Relaxed structures: P63mc CuI(11-20) on C2/c BiVO4(010)

1 cell of CuI(11-20) on 2 of BiVO4(010), with [1-100] along [100]; the film is strained by +3.8% and −0.9% in the plane and −1.0% along its normal. The learned potential PET-MAD placed the film on the substrate, for up to three pairs of terminations. DFT then relaxed up to 6 Å on each side of the interface, with the rest of the substrate held and the rest of the film rigid, and the same atoms of each slab alone.

The interface (16 Bi, 18 Cu, 18 I, 64 O and 16 V atoms), relaxed in r2SCAN+rVV10:
132
Lattice="-5.1087 5.1177 0 -5.112 -5.1177 0 0 0 56" pbc="T T F"
O -4.989 -1.79 7.638
O -7.814 1.825 7.609
O -2.704 1.825 7.609
O -4.987 3.327 7.638
V -3.837 -2.558 8.564
Bi -6.379 -0.02 8.595
Bi -1.269 -0.02 8.595
V -3.836 2.559 8.564
O -4.661 -3.889 9.45
O -4.659 1.229 9.45
O -8.112 -1.245 9.461
O -3.001 -1.245 9.461
O -5.63 -1.258 10.407
O -7.146 1.259 10.406
O -2.035 1.259 10.406
O -5.629 3.86 10.407
V -6.392 -2.56 11.306
Bi -8.941 0.001 11.31
Bi -3.83 0.001 11.31
V -6.391 2.558 11.306
O -5.154 -3.247 12.246
O -5.153 1.871 12.246
O -7.625 -1.872 12.251
O -2.515 -1.872 12.251
O -5.111 -0.724 13.338
O -7.665 0.723 13.338
O -2.555 0.723 13.338
O -5.109 4.394 13.338
Bi -3.834 -2.559 14.259
V -6.388 0 14.254
V -1.278 0 14.254
Bi -3.832 2.559 14.259
O -5.676 -3.847 15.176
O -7.101 -1.271 15.176
O -1.991 -1.271 15.176
O -5.675 1.271 15.176
O -4.546 -1.271 16.244
O -8.23 1.271 16.244
O -3.12 1.271 16.244
O -4.544 3.847 16.244
Bi -6.389 -2.559 17.161
V -8.943 0 17.166
V -3.833 0 17.166
Bi -6.387 2.559 17.161
O -5.112 -4.394 18.082
O -7.666 -0.724 18.082
O -2.556 -0.723 18.082
O -5.11 0.723 18.082
O -5.111 -1.835 19.12
O -7.665 1.835 19.12
O -2.555 1.835 19.12
O -5.109 3.282 19.12
V -3.834 -2.559 20.036
Bi -6.388 0 20.041
Bi -1.278 0 20.041
V -3.832 2.559 20.036
O -4.547 -3.829 20.958
O -8.231 -1.288 20.958
O -3.12 -1.288 20.958
O -4.545 1.288 20.958
O -5.676 -1.288 22.026
O -7.1 1.288 22.026
O -1.99 1.288 22.026
O -5.674 3.829 22.026
V -6.389 -2.559 22.948
Bi -8.943 0 22.943
Bi -3.833 0 22.943
V -6.387 2.559 22.948
O -5.112 -3.282 23.864
O -7.666 -1.835 23.864
O -2.555 -1.835 23.864
O -5.11 1.835 23.864
O -7.648 0.695 24.92
O -2.529 0.711 24.915
O -5.121 -0.708 24.959
O -5.142 4.422 24.958
Bi -3.834 -2.579 25.874
V -6.399 -0.008 25.855
V -1.297 0.002 25.864
Bi -3.823 2.55 25.882
O -5.639 -3.83 26.785
O -7.104 -1.288 26.766
O -2.016 -1.285 26.764
O -5.653 1.291 26.766
O -3.024 1.217 27.704
O -8.137 1.214 27.779
O -4.568 -1.462 27.873
O -4.559 3.682 27.862
Bi -6.337 -2.658 28.647
Bi -6.367 2.474 28.622
V -9.003 -0.012 28.71
V -3.876 0.002 28.652
O -5.152 0.783 29.425
O -5.182 -4.364 29.492
O -2.803 -0.505 29.824
O -7.942 -0.571 29.87
Cu -3.109 -0.956 31.705
Cu -7.377 -0.1 31.674
I -5.508 -1.939 31.837
I -6.416 2.306 31.93
I -8.912 -0.275 33.768
I -2.939 0.591 33.775
Cu -5.636 -3.561 33.854
Cu -4.741 2.436 33.925
I -5.5 -1.972 35.907
Cu -3.09 -0.964 35.867
Cu -7.359 -0.137 35.859
I -6.372 2.284 35.927
Cu -5.648 -3.548 37.975
I -8.895 -0.27 37.969
I -2.943 0.572 37.976
Cu -4.782 2.433 37.968
I -5.499 -1.987 40.063
Cu -3.091 -0.989 40.062
Cu -7.338 -0.126 40.054
I -6.339 2.289 40.056
Cu -5.648 -3.548 42.149
I -8.895 -0.27 42.143
I -2.943 0.572 42.15
Cu -4.782 2.433 42.141
I -5.543 -1.882 44.146
I -6.441 2.334 44.145
Cu -3.15 -0.925 44.431
Cu -7.403 -0.062 44.419
I -9.189 -0.258 46.249
I -2.952 0.87 46.25
Cu -5.456 -3.214 46.386
Cu -5.112 2.248 46.387
Cu -3.533 -1.483 47.108
Cu -6.834 0.322 47.118
I -5.743 -1.639 48.356
I -6.683 2.541 48.361

The strained slab of P63mc CuI(11-20) alone (18 Cu and 18 I atoms), relaxed in r2SCAN+rVV10:
36
Lattice="-5.1087 5.1177 0 -5.112 -5.1177 0 0 0 30.24" pbc="T T F"
I -5.718 -1.657 6.828
I -6.667 2.524 6.813
Cu -3.501 -1.491 8.073
Cu -6.831 0.307 8.054
Cu -5.406 -3.212 8.807
Cu -5.111 2.202 8.792
I -9.179 -0.278 8.93
I -2.93 0.861 8.938
Cu -3.138 -0.933 10.758
Cu -7.393 -0.08 10.757
I -5.531 -1.893 11.045
I -6.432 2.317 11.033
Cu -5.636 -3.564 13.041
I -8.883 -0.285 13.035
I -2.931 0.556 13.042
Cu -4.77 2.417 13.034
I -5.487 -2.002 15.129
Cu -3.08 -1.005 15.128
Cu -7.326 -0.141 15.121
I -6.327 2.273 15.122
Cu -5.636 -3.564 17.215
I -8.883 -0.285 17.209
I -2.931 0.556 17.216
Cu -4.77 2.417 17.207
I -5.532 -1.897 19.212
I -6.429 2.318 19.211
Cu -3.138 -0.94 19.497
Cu -7.391 -0.078 19.485
I -9.177 -0.274 21.316
I -2.94 0.854 21.316
Cu -5.444 -3.23 21.452
Cu -5.101 2.232 21.453
Cu -3.521 -1.498 22.174
Cu -6.822 0.306 22.184
I -5.732 -1.654 23.422
I -6.671 2.525 23.427

The interface (16 Bi, 18 Cu, 18 I, 64 O and 16 V atoms), relaxed in r2SCAN+rVV10:
132
Lattice="-5.1087 5.1177 0 -5.112 -5.1177 0 0 0 56" pbc="T T F"
O -4.595 -1.139 7.624
O -8.204 1.145 7.619
O -3.094 1.145 7.619
O -4.593 3.979 7.624
Bi -6.381 -2.555 8.595
V -8.945 0.001 8.561
V -3.835 0.001 8.561
Bi -6.38 2.562 8.595
O -7.616 -0.827 9.447
O -2.506 -0.827 9.447
O -5.147 -4.286 9.467
O -5.145 0.831 9.467
O -5.132 -1.796 10.399
O -7.636 1.801 10.406
O -2.525 1.801 10.406
O -5.131 3.321 10.399
V -3.833 -2.56 11.302
Bi -6.386 -0.001 11.304
Bi -1.275 -0.001 11.304
V -3.831 2.557 11.302
O -4.519 -3.791 12.248
O -8.263 -1.323 12.242
O -3.153 -1.323 12.242
O -4.517 1.327 12.248
O -5.676 -1.288 13.35
O -7.1 1.288 13.35
O -1.99 1.288 13.35
O -5.674 3.829 13.35
V -6.389 -2.559 14.272
Bi -8.943 0 14.267
Bi -3.833 0 14.267
V -6.387 2.559 14.272
O -5.112 -3.282 15.188
O -7.666 -1.835 15.188
O -2.555 -1.835 15.188
O -5.11 1.835 15.188
O -5.111 -0.724 16.226
O -7.665 0.723 16.226
O -2.555 0.723 16.226
O -5.109 4.394 16.226
Bi -3.834 -2.559 17.147
V -6.388 0 17.142
V -1.278 0 17.142
Bi -3.832 2.559 17.147
O -5.676 -3.847 18.064
O -7.101 -1.271 18.064
O -1.991 -1.271 18.064
O -5.675 1.271 18.064
O -4.546 -1.271 19.132
O -8.23 1.271 19.132
O -3.12 1.271 19.132
O -4.544 3.847 19.132
Bi -6.389 -2.559 20.049
Bi -6.387 2.559 20.049
V -8.943 0 20.054
V -3.833 0 20.054
O -5.112 -4.394 20.97
O -7.666 -0.724 20.97
O -2.556 -0.723 20.97
O -5.11 0.723 20.97
O -5.111 -1.835 22.008
O -7.665 1.835 22.008
O -2.555 1.835 22.008
O -5.109 3.282 22.008
V -3.834 -2.559 22.924
Bi -6.388 0 22.929
Bi -1.278 0 22.929
V -3.832 2.559 22.924
O -4.547 -3.829 23.846
O -8.231 -1.288 23.846
O -3.12 -1.288 23.846
O -4.545 1.288 23.846
O -7.093 1.308 24.915
O -1.965 1.3 24.921
O -5.685 -1.294 24.959
O -5.698 3.801 24.959
V -6.382 -2.57 25.856
Bi -8.934 0.012 25.88
Bi -3.81 0.002 25.873
V -6.391 2.539 25.865
O -5.098 -3.276 26.767
O -7.683 -1.818 26.764
O -2.568 -1.803 26.783
O -5.099 1.818 26.765
O -7.606 0.814 27.688
O -2.493 0.811 27.764
O -4.928 -0.736 27.866
O -4.953 4.391 27.858
Bi -3.739 -2.503 28.64
V -6.393 -0.036 28.641
Bi -3.752 2.585 28.614
V -1.27 -0.052 28.702
O -7.177 -1.305 29.42
O -2.037 -1.335 29.488
O -5.889 1.046 29.806
O -5.83 -4.101 29.858
Cu -6.311 -3.527 31.658
Cu -5.453 0.751 31.694
I -4.477 -1.652 31.822
I -3.603 2.556 31.925
Cu -2.857 -1.779 33.84
I -1.03 0.058 33.759
I -7.005 0.922 33.76
Cu -8.845 -0.884 33.919
Cu -6.281 -3.507 35.852
I -4.45 -1.642 35.89
Cu -5.451 0.772 35.852
I -3.587 2.603 35.923
Cu -2.879 -1.784 37.956
Cu -8.853 -0.921 37.964
I -1.039 0.077 37.965
I -6.991 0.918 37.958
I -4.436 -1.64 40.045
Cu -5.433 0.774 40.043
Cu -6.298 -3.48 40.051
I -3.593 2.635 40.052
Cu -2.879 -1.784 42.13
Cu -8.853 -0.921 42.138
I -1.039 0.077 42.138
I -6.991 0.918 42.132
I -4.538 -1.685 44.134
I -3.638 2.53 44.135
Cu -6.357 -3.544 44.419
Cu -5.498 0.711 44.408
I -1.048 -0.221 46.238
I -7.284 0.907 46.238
Cu -3.209 -1.599 46.376
Cu -8.662 -1.255 46.374
Cu -6.739 -2.986 47.097
Cu -4.93 0.327 47.106
I -4.78 -1.892 48.35
I -3.838 2.287 48.344
